Relaxed structures: Pnma LaYO3(100) on P4/nmm PbBrF(001)

2 cells of LaYO3(100) on 6 of PbBrF(001), with [001] along [110]; the film is strained by +4.3% and +0.6% in the plane and −1.8% along its normal. The learned potential PET-MAD placed the film on the substrate, for up to three pairs of terminations. DFT then relaxed up to 6 Å on each side of the interface, with the rest of the substrate held and the rest of the film rigid, and the same atoms of each slab alone.

The interface (36 Br, 36 F, 24 La, 72 O, 36 Pb and 24 Y atoms), relaxed in r2SCAN+rVV10:
228
Lattice="4.1742 4.1742 0 -12.5228 12.5228 0 0 0 53.76" pbc="T T F"
Br -2.083 4.18 7.172
Br 2.091 4.18 7.172
Br -6.257 8.354 7.172
Br -2.083 8.354 7.172
Br -10.431 12.528 7.172
Br -6.257 12.528 7.172
Pb -0.005 2.081 8.448
Pb -4.179 6.255 8.448
Pb -0.005 6.255 8.448
Pb -8.353 10.43 8.448
Pb -4.179 10.43 8.448
Pb -8.353 14.604 8.448
F 0.002 0.003 9.912
F -2.082 2.089 9.91
F -4.172 4.177 9.912
F 0.002 4.177 9.912
F -6.256 6.263 9.91
F -2.082 6.263 9.91
F -8.346 8.352 9.912
F -4.172 8.352 9.912
F -10.431 10.438 9.91
F -6.257 10.438 9.91
F -8.346 12.526 9.912
F -10.431 14.612 9.91
Pb -2.087 4.176 11.369
Pb 2.087 4.176 11.369
Pb -6.261 8.35 11.369
Pb -2.087 8.35 11.369
Pb -10.435 12.524 11.369
Pb -6.261 12.524 11.369
Br 0 2.087 12.58
Br -4.174 6.261 12.58
Br 0 6.261 12.58
Br -8.348 10.436 12.58
Br -4.174 10.436 12.58
Br -8.348 14.61 12.58
Br -2.087 4.174 14.841
Br 2.087 4.174 14.841
Br -6.261 8.348 14.841
Br -2.087 8.348 14.841
Br -10.436 12.523 14.841
Br -6.261 12.523 14.841
Pb 0 2.087 16.033
Pb -4.174 6.261 16.033
Pb 0 6.261 16.033
Pb -8.348 10.436 16.033
Pb -4.174 10.436 16.033
Pb -8.348 14.61 16.033
F 0 0 17.485
F -2.087 2.087 17.485
F 2.087 2.087 17.485
F -4.174 4.174 17.485
F 0 4.174 17.485
F -6.261 6.261 17.485
F -2.087 6.261 17.485
F -8.348 8.348 17.485
F -4.174 8.348 17.485
F -10.436 10.436 17.485
F -6.261 10.436 17.485
F -8.348 12.523 17.485
Pb -2.087 4.174 18.938
Pb 2.087 4.174 18.938
Pb -6.261 8.348 18.938
Pb -2.087 8.348 18.938
Pb -10.436 12.523 18.938
Pb -6.261 12.523 18.938
Br 0 2.087 20.13
Br -4.174 6.261 20.13
Br 0 6.261 20.13
Br -8.348 10.436 20.13
Br -4.174 10.436 20.13
Br -8.348 14.61 20.13
Br -2.087 4.174 22.39
Br 2.087 4.174 22.39
Br -6.261 8.348 22.39
Br -2.087 8.348 22.39
Br -10.436 12.523 22.39
Br -6.261 12.523 22.39
Pb -8.383 14.575 23.387
Pb -0.145 2.216 23.587
Pb -8.224 10.287 23.589
Pb -4.104 6.331 23.703
Pb -0.009 6.313 23.672
Pb -4.126 10.425 23.673
F -4.143 4.225 25.014
F -6.21 6.288 25.013
F -6.272 10.481 25.047
F 0.047 4.164 25.052
F 2.076 6.11 25.066
F -1.99 6.408 25.107
F -4.023 8.443 25.107
F -8.4 12.511 25.051
F -4.33 12.508 25.067
F -6.366 14.539 25.075
F -10.446 14.561 25.052
F -8.416 16.598 25.075
Pb 2.079 4.13 26.321
Pb -1.95 8.485 26.263
Pb -10.474 12.483 26.303
Pb -6.309 12.511 26.322
Pb -1.722 4.452 27.601
Pb -5.984 8.703 27.61
Br -0.167 1.778 27.823
Br -3.946 6.483 27.83
Br -8.671 10.25 27.828
Br -8.368 14.594 27.89
Br 0.118 6.906 28.227
Br -3.53 10.544 28.224
O -1.653 4.808 29.784
O -5.622 8.755 29.786
O 1.367 2.545 30.338
O -7.837 11.761 30.319
La -2.879 7.474 30.753
Y -0.088 0.969 30.926
O 2.008 6.025 30.919
Y -9.407 10.296 30.924
O -4.352 12.393 30.938
La -9.043 13.858 30.859
Y -3.203 3.801 30.973
Y -6.579 7.174 30.973
O -10.665 12.236 31.144
La 0.415 4.382 31.163
O -4.441 5.935 31.231
La -6.007 10.812 31.164
O -0.92 7.189 31.943
O -3.187 9.444 31.932
O 3.374 3.392 32.199
O -6.978 13.744 32.199
O 0.192 2.03 32.795
O -2.238 4.331 32.801
O -6.046 8.105 32.82
O -8.328 10.578 32.781
O 0.816 4.962 33.562
La -4.939 5.445 33.627
O -5.414 11.189 33.567
La -11.239 11.662 33.581
Y 1.934 2.904 33.887
Y -1.21 6 33.889
Y -4.376 9.164 33.88
Y -7.471 12.311 33.895
O -9.543 13.355 34.106
La -1.656 2.423 34.156
O -3.315 7.057 34.161
La -7.957 8.722 34.151
O 3.629 3.65 35.097
O -0.461 7.75 35.099
O -2.632 9.912 35.097
O -6.723 14.012 35.099
O 0.59 2.531 35.667
O -1.588 4.687 35.66
O -5.672 8.792 35.667
O -7.849 10.949 35.66
O 1.883 5.998 36.525
O -4.378 12.26 36.525
La -2.699 7.682 36.595
La -8.96 13.943 36.595
Y -0.178 0.801 36.873
Y -3.313 3.934 36.875
Y -6.439 7.063 36.873
Y -9.574 10.195 36.875
La 0.251 4.358 37.147
La -6.011 10.62 37.147
O -4.335 6.043 37.217
O -10.596 12.304 37.217
O 3.225 3.247 38.077
O -0.859 7.351 38.086
O -3.036 9.509 38.077
O -7.121 13.612 38.086
O 0.181 2.134 38.645
O -6.08 8.396 38.645
O -1.994 4.293 38.651
O -8.255 10.555 38.651
O 0.883 4.998 39.511
O -5.379 11.259 39.511
La -4.968 5.4 39.584
La -11.229 11.662 39.584
Y 1.905 2.888 39.855
Y -1.221 6.019 39.857
Y -4.356 9.149 39.855
Y -7.483 12.281 39.857
La -1.655 2.465 40.133
La -7.916 8.726 40.133
O -3.334 7.042 40.203
O -9.595 13.303 40.203
O 3.629 3.65 41.065
O -0.461 7.75 41.067
O -2.632 9.912 41.065
O -6.723 14.012 41.067
O 0.59 2.531 41.635
O -1.588 4.687 41.629
O -5.672 8.792 41.635
O -7.849 10.949 41.629
La -2.71 7.675 42.538
La -8.972 13.936 42.538
O 1.923 6.039 42.645
O -4.338 12.301 42.645
Y -0.15 0.811 42.866
Y -3.305 3.964 42.87
Y -6.412 7.073 42.866
Y -9.566 10.226 42.87
La 0.224 4.337 43.16
La -6.037 10.598 43.16
O -4.359 6.019 43.269
O -10.621 12.281 43.269
O 3.082 3.245 43.921
O -0.877 7.208 43.922
O -3.18 9.506 43.921
O -7.139 13.469 43.922
O 0.246 2.223 44.603
O -1.89 4.364 44.602
O -6.015 8.485 44.603
O -8.151 10.626 44.602
O 0.79 4.905 45.566
O -5.471 11.166 45.566
La -4.833 5.544 45.697
La -11.094 11.805 45.697
Y 2.107 2.943 45.772
Y -1.171 6.224 45.769
Y -4.155 9.204 45.772
Y -7.433 12.485 45.769
La -1.794 2.319 45.876
La -8.056 8.58 45.876
O -3.225 7.15 46.075
O -9.486 13.411 46.075
O 3.574 4.349 46.566
O 0.234 7.693 46.566
O -2.687 10.611 46.566
O -6.028 13.954 46.566

The strained slab of Pnma LaYO3(100) alone (24 La, 72 O and 24 Y atoms), relaxed in r2SCAN+rVV10:
120
Lattice="4.1742 4.1742 0 -12.5228 12.5228 0 0 0 30.24" pbc="T T F"
O 1.256 2.495 6.944
O -1.631 5.383 6.927
O -5.011 8.762 6.948
O -7.898 11.65 6.923
O 2.003 6.125 7.408
O -4.259 12.387 7.408
La -2.835 7.544 7.627
La -9.097 13.805 7.625
Y -0.134 1.013 7.726
Y -3.107 3.99 7.721
Y -6.396 7.275 7.726
Y -9.368 10.252 7.721
La 0.378 4.513 7.806
La -5.887 10.779 7.805
O -4.429 5.952 7.889
O -10.691 12.213 7.893
O 3.325 3.34 8.888
O -0.772 7.436 8.886
O -2.935 9.599 8.888
O -7.031 13.697 8.886
O 0.191 1.961 9.588
O -2.128 4.311 9.568
O -6.069 8.212 9.593
O -8.381 10.571 9.563
O 0.868 4.986 10.239
O -5.392 11.246 10.239
La -4.984 5.404 10.334
La -11.246 11.665 10.335
Y 1.92 2.934 10.622
Y -1.184 6.041 10.629
Y -4.341 9.195 10.622
Y -7.446 12.302 10.629
O -3.284 7.092 10.816
O -9.546 13.353 10.817
La -1.658 2.464 10.955
La -7.917 8.723 10.955
O 3.634 3.661 11.86
O -0.456 7.761 11.862
O -2.627 9.922 11.86
O -6.718 14.022 11.862
O 0.595 2.542 12.43
O -1.583 4.698 12.423
O -5.667 8.803 12.43
O -7.844 10.959 12.423
O 1.888 6.009 13.288
O -4.373 12.27 13.288
La -2.694 7.692 13.358
La -8.955 13.954 13.358
Y -0.173 0.812 13.636
Y -3.308 3.945 13.638
Y -6.434 7.073 13.636
Y -9.569 10.206 13.638
La 0.256 4.369 13.91
La -6.006 10.63 13.91
O -4.33 6.053 13.98
O -10.591 12.315 13.98
O 3.23 3.258 14.84
O -0.854 7.362 14.849
O -3.031 9.519 14.84
O -7.116 13.623 14.849
O 0.186 2.145 15.408
O -1.989 4.304 15.414
O -6.075 8.406 15.408
O -8.25 10.565 15.414
O 0.888 5.008 16.274
La -4.963 5.411 16.347
O -5.374 11.27 16.274
La -11.224 11.672 16.347
Y 1.91 2.899 16.618
Y -1.216 6.03 16.62
Y -4.351 9.16 16.618
Y -7.478 12.291 16.62
La -1.65 2.475 16.896
La -7.911 8.737 16.896
O -3.329 7.052 16.966
O -9.59 13.313 16.966
O 3.634 3.661 17.828
O -0.456 7.761 17.83
O -2.627 9.922 17.828
O -6.718 14.022 17.83
O 0.595 2.542 18.398
O -1.583 4.698 18.391
O -5.667 8.803 18.398
O -7.844 10.959 18.391
La -2.706 7.685 19.301
La -8.967 13.947 19.301
O 1.928 6.05 19.408
O -4.333 12.311 19.408
Y -0.145 0.822 19.629
Y -3.3 3.975 19.633
Y -6.407 7.083 19.629
Y -9.561 10.236 19.633
La 0.229 4.347 19.923
La -6.032 10.608 19.923
O -4.354 6.03 20.032
O -10.616 12.291 20.032
O 3.087 3.255 20.684
O -0.872 7.218 20.685
O -3.175 9.517 20.684
O -7.134 13.48 20.685
O 0.251 2.234 21.366
O -1.885 4.375 21.365
O -6.01 8.495 21.366
O -8.146 10.636 21.365
O 0.795 4.915 22.329
O -5.466 11.177 22.329
Y 2.112 2.953 22.535
La -4.828 5.554 22.46
Y -1.166 6.234 22.532
Y -4.15 9.215 22.535
La -11.089 11.816 22.46
Y -7.428 12.495 22.532
La -1.789 2.329 22.639
La -8.05 8.591 22.639
O -3.22 7.161 22.838
O -9.481 13.422 22.838
O 3.579 4.36 23.328
O 0.239 7.703 23.329
O -2.682 10.621 23.328
O -6.023 13.965 23.329
